Relaxed surfaces of Mg6AgGa3 (P21/m)

Miller indices refer to the conventional cell with roughly a = 8.1 Å, b = 4.8 Å, c = 10.6 Å, beta = 110.3°. A slab's termination, or an adsorbate's site, needn't be the most stable one. Unless it was free, the lattice is the bulk crystal's, which may come from another functional.

A (010) slab (6 Ag, 18 Ga and 36 Mg atoms), relaxed in r2SCAN:
60
Lattice="8.0075 0 0 -3.8569 9.8135 0 0 0 26.5377" pbc="T T F"
Mg 0.791 1.503 7.046
Mg 3.417 3.376 7.076
Mg 5.672 5.447 7.142
Mg 2.786 6.379 7.112
Mg -0.145 7.588 7.246
Ga 6.255 2.638 7.3
Ga 0.486 4.563 7.319
Ga -2.882 8.368 7.279
Mg 2.302 9.634 7.28
Ag 3.351 0.572 7.471
Mg 1.622 3.137 9.545
Ga 7.284 1.211 9.617
Ga 3.853 5.067 9.631
Ga -1.831 6.948 9.608
Mg 4.52 1.951 9.676
Mg -1.273 4.089 9.715
Mg 1.005 6.111 9.682
Mg 3.54 8.048 9.658
Ag 0.844 8.936 9.676
Mg -1.907 9.795 9.76
Mg 0.698 1.649 12.028
Mg 3.281 3.565 12.039
Mg 5.541 5.604 12.041
Mg -0.257 7.75 12.025
Mg 2.246 9.678 12.036
Ag 3.387 0.761 12.103
Ga 6.04 2.709 12.14
Ga 0.406 4.631 12.102
Mg 2.67 6.514 12.099
Ga -3.032 8.504 12.14
Ga 7.183 1.309 14.397
Mg 1.48 3.3 14.438
Ga 3.744 5.182 14.436
Ga -1.89 7.104 14.398
Ag 0.764 9.052 14.434
Mg 1.905 0.136 14.502
Mg 4.407 2.064 14.513
Mg -1.39 4.209 14.497
Mg 0.869 6.249 14.499
Mg 3.453 8.164 14.51
Mg 6.058 0.019 16.778
Mg 5.424 5.724 16.822
Ag 3.306 0.877 16.862
Mg 0.611 1.766 16.88
Ga 5.982 2.866 16.93
Mg 3.145 3.703 16.855
Ga 0.298 4.746 16.907
Mg -0.369 7.862 16.862
Ga -3.133 8.602 16.921
Mg 2.529 6.676 16.993
Ag 0.8 9.241 19.066
Ga 3.665 5.25 19.219
Ga -2.104 7.176 19.237
Mg 1.848 0.18 19.258
Ga 7.033 1.445 19.259
Mg 4.295 2.226 19.292
Mg 1.365 3.434 19.425
Mg -1.521 4.366 19.396
Mg 0.733 6.438 19.462
Mg 3.36 8.311 19.492

A (10-2) slab (6 Ag, 18 Ga and 36 Mg atoms), relaxed in r2SCAN:
60
Lattice="4.8551 0 0 0 15.6244 0 0 0 27.8577" pbc="T T F"
Ga 1.214 6.562 7.28
Mg 1.214 12.522 7.251
Ga 1.214 15.568 7.436
Ga 1.214 9.47 7.521
Mg 3.641 1.558 7.615
Ag 1.214 3.029 7.632
Mg 3.641 4.811 7.564
Mg 3.641 7.882 7.772
Mg 3.641 10.883 8.049
Mg 3.641 14.183 7.961
Mg 1.214 4.875 9.629
Mg 1.214 1.507 9.877
Mg 1.214 7.881 9.893
Mg 1.214 14.093 10.083
Mg 1.214 10.965 10.16
Ga 3.641 0.153 10.379
Mg 3.641 3.235 10.361
Ag 3.641 12.578 10.381
Ga 3.641 6.237 10.504
Ga 3.641 9.26 10.487
Ga 1.214 3.206 12.242
Ga 1.214 0.17 12.366
Mg 1.214 6.185 12.377
Ga 1.214 9.23 12.46
Ag 1.214 12.532 12.505
Mg 3.641 14.131 12.739
Mg 3.641 10.974 12.754
Mg 3.641 1.562 12.968
Mg 3.641 7.849 13.022
Mg 3.641 4.573 13.111
Mg 1.214 14.214 14.747
Mg 1.214 10.938 14.835
Mg 1.214 1.6 14.89
Mg 1.214 4.656 15.118
Mg 1.214 7.813 15.104
Ag 3.641 6.255 15.352
Ga 3.641 9.557 15.398
Ga 3.641 2.992 15.491
Mg 3.641 12.602 15.481
Ga 3.641 15.581 15.615
Ga 1.214 9.527 17.37
Ga 1.214 12.55 17.354
Ga 1.214 3.009 17.479
Ag 1.214 6.209 17.476
Mg 1.214 15.552 17.496
Mg 3.641 7.822 17.698
Mg 3.641 4.694 17.774
Mg 3.641 1.656 17.981
Mg 3.641 10.906 17.965
Mg 3.641 13.912 18.229
Mg 1.214 7.904 19.809
Mg 1.214 4.604 19.897
Mg 1.214 10.905 20.086
Ag 3.641 0.134 20.226
Mg 1.214 1.604 20.242
Ga 3.641 9.317 20.336
Mg 1.214 13.976 20.293
Ga 3.641 3.219 20.422
Mg 3.641 6.265 20.607
Ga 3.641 12.225 20.577

A (113) slab (10 Ag, 30 Ga and 60 Mg atoms), relaxed in r2SCAN:
100
Lattice="9.3644 0 0 4.2535 17.4709 0 0 0 24.2291" pbc="T T F"
Mg 6.553 8.368 7.127
Mg 11.505 11.748 7.068
Mg 6.324 15.52 7.128
Mg 1.771 5.054 7.153
Mg 12.956 17.059 7.17
Mg 6.417 1.688 7.253
Ga 3.938 3.065 7.333
Mg 10.775 8.503 7.299
Ga 4.156 9.81 7.349
Mg 10.13 15.848 7.343
Mg 6.091 5.116 7.419
Mg 5.753 12.315 7.378
Ga 8.373 13.614 7.401
Ga 3.818 0.35 7.459
Mg 1.388 1.884 7.525
Ag 8.635 6.494 7.533
Ga 3.909 7.116 7.567
Mg 8.605 10.847 7.602
Ag 8.576 3.62 7.719
Ga 3.55 14.216 7.669
Mg 10.462 13.544 9.358
Mg 8.563 8.418 9.549
Ga 5.581 17.188 9.534
Ag 5.956 3.225 9.632
Mg 3.757 5.008 9.57
Ga 10.717 6.505 9.614
Ga 6.028 10.131 9.569
Mg 3.719 11.918 9.634
Ag 5.85 0.153 9.734
Mg 8.381 1.613 9.708
Ga 5.386 14.331 9.745
Mg 8.035 15.646 9.685
Mg 3.477 1.773 9.916
Ga 1.189 3.683 9.948
Mg 5.768 7.239 9.916
Mg 3.191 8.822 9.884
Mg 8.09 5.188 9.953
Ga 10.289 10.72 9.987
Mg 7.612 12.534 9.95
Mg 12.365 15.943 9.955
Mg 7.943 10.238 11.877
Ga 12.392 13.807 11.861
Mg 1.217 1.484 11.954
Mg 5.923 4.901 11.998
Ga 3.455 6.74 12.027
Mg 10.409 8.502 11.975
Mg 10.108 15.705 12.016
Ag 7.73 17.262 12.002
Mg 5.671 1.714 12.101
Ga 8.3 3.179 12.11
Ga 2.801 10.857 12.119
Mg 5.429 12.322 12.128
Ga 7.646 7.296 12.202
Mg 5.178 9.135 12.232
Ag 7.624 14.245 12.227
Mg 5.246 15.802 12.213
Mg 10.056 5.534 12.254
Mg 9.884 12.552 12.275
Ga 8.074 0.229 12.368
Mg 3.158 3.799 12.352
Ga 0.812 3.317 14.242
Mg 3.489 1.502 14.279
Mg 7.91 5.214 14.345
Mg 5.332 6.797 14.313
Mg 3.011 8.848 14.277
Ga 9.911 10.353 14.282
Mg 7.623 12.263 14.313
Mg 12.354 15.564 14.274
Mg 12.084 12.423 14.521
Ag 5.251 13.883 14.495
Mg 7.319 15.861 14.544
Ga 9.968 17.176 14.484
Mg 7.382 2.118 14.595
Ga 9.748 7.531 14.615
Ag 5.145 10.811 14.597
Ga 5.073 3.905 14.66
Mg 2.538 5.619 14.68
Mg 7.344 9.028 14.659
Ga 9.773 14.319 14.695
Mg 0.639 0.492 14.871
Ag 11.889 10.416 16.51
Mg 2.495 3.189 16.627
Ga 11.804 17.291 16.56
Ga 7.192 6.921 16.662
Ag 2.466 7.542 16.696
Mg 9.713 12.153 16.704
Ga 2.728 0.422 16.828
Mg 5.01 8.921 16.81
Ga 7.283 13.686 16.77
Mg 5.347 1.721 16.851
Ga 6.945 4.226 16.88
Mg 9.69 5.533 16.93
Ga 7.163 10.971 16.896
Mg 5.224 15.66 16.886
Mg 4.684 12.348 16.976
Mg 4.548 5.668 17.102
Mg 9.33 8.982 17.076
Mg 11.762 14.448 17.059
Mg 9.03 15.987 17.101
Mg 8.96 2.289 17.161

A (31-1) slab (10 Ag, 30 Ga and 60 Mg atoms), relaxed in r2SCAN:
100
Lattice="11.6082 0 0 -2.8559 14.1302 0 0 0 24.4207" pbc="T T F"
Mg 7.315 1.725 7.143
Mg 1.939 4.377 7.149
Mg 3.403 10.41 7.192
Mg 8.096 7.394 7.328
Mg 0.678 11.832 7.287
Ga 10.016 0.679 7.35
Mg 9.993 3.563 7.425
Ga -0.479 6.173 7.418
Mg 1.966 7.588 7.411
Mg -2.243 13.079 7.358
Mg 3.462 0.805 7.484
Ga 0.781 1.82 7.475
Ga 4.715 3.413 7.524
Mg 4.89 6.319 7.523
Mg 6.096 12.076 7.543
Ga 7.195 4.508 7.715
Mg -0.786 9.018 7.652
Ag 5.79 9.081 7.73
Ag 8.381 10.337 7.782
Ga 3.153 13.328 7.784
Ga 1.403 10.043 9.513
Mg 8.182 0.151 9.61
Ga 0.334 4.555 9.647
Mg 9.218 5.685 9.573
Mg 5.512 1.516 9.652
Ga 2.776 5.779 9.689
Mg 3.884 8.444 9.673
Mg -1.417 11.33 9.73
Mg 2.659 2.872 9.759
Ag 7.782 12.921 9.822
Ag 1.673 0.193 9.868
Mg 10.877 1.798 9.942
Ga 6.604 7.255 9.864
Mg 3.939 11.552 9.942
Mg 0.296 7.382 10.038
Ga 9.107 8.499 10.014
Ga 8.012 3.08 10.096
Mg 5.403 4.56 10.054
Mg 6.773 10.222 10.073
Mg 1.275 12.947 10.086
Mg 10.211 4.05 11.953
Mg -0.402 9.561 11.984
Mg 6.004 12.405 12.036
Ga 3.416 13.849 12.006
Mg 3.355 1.042 12.145
Ag 1.016 2.647 12.126
Mg 7.501 5.302 12.086
Mg 4.604 6.722 12.13
Ga 2.287 8.402 12.062
Ga 4.786 9.691 12.196
Ga 8.658 11.076 12.225
Mg 8.798 1.334 12.335
Ag 3.675 3.99 12.294
Mg 1.336 5.594 12.276
Mg -2.768 14.045 12.291
Ga 10.028 6.918 12.415
Mg 7.439 8.362 12.385
Mg 2.238 11.205 12.437
Ga -0.452 12.365 12.359
Mg 6.089 2.586 12.468
Ga 8.288 3.557 14.324
Mg 0.56 7.82 14.335
Mg 6.67 10.545 14.348
Mg 10.896 2.077 14.367
Ga 4.337 12.268 14.407
Mg 1.539 13.385 14.382
Mg 5.422 4.838 14.479
Mg 9.505 9.215 14.478
Ag 3.018 6.444 14.553
Ag 5.662 7.846 14.599
Ga 6.839 13.512 14.557
Ga 1.915 0.858 14.732
Mg 2.032 3.764 14.662
Mg 3.253 9.436 14.69
Mg -2.048 12.323 14.747
Mg 7.082 0.952 14.848
Ga 4.357 2.082 14.774
Mg -0.821 5.12 14.768
Mg 8.118 6.486 14.811
Ga 0.432 10.724 14.907
Ga -1.318 7.439 16.636
Ag 5.063 10.43 16.638
Ga 9.104 2.129 16.706
Ag 7.654 11.685 16.691
Mg 2.621 11.749 16.769
Mg 11.41 0.318 16.897
Ga -0.023 3.223 16.897
Ga 3.91 4.816 16.946
Mg 1.229 5.832 16.937
Mg 7.347 8.691 16.878
Ga 5.17 0.464 17.003
Mg 6.306 3.074 16.996
Mg -0.131 13.179 17.01
Ga 6.283 5.958 17.071
Mg 4.078 7.688 17.063
Mg 1.157 8.934 17.133
Mg 5.348 13.373 17.093
Mg -1.568 10.357 17.229
Mg 2.752 2.259 17.272
Mg 8.984 4.912 17.277
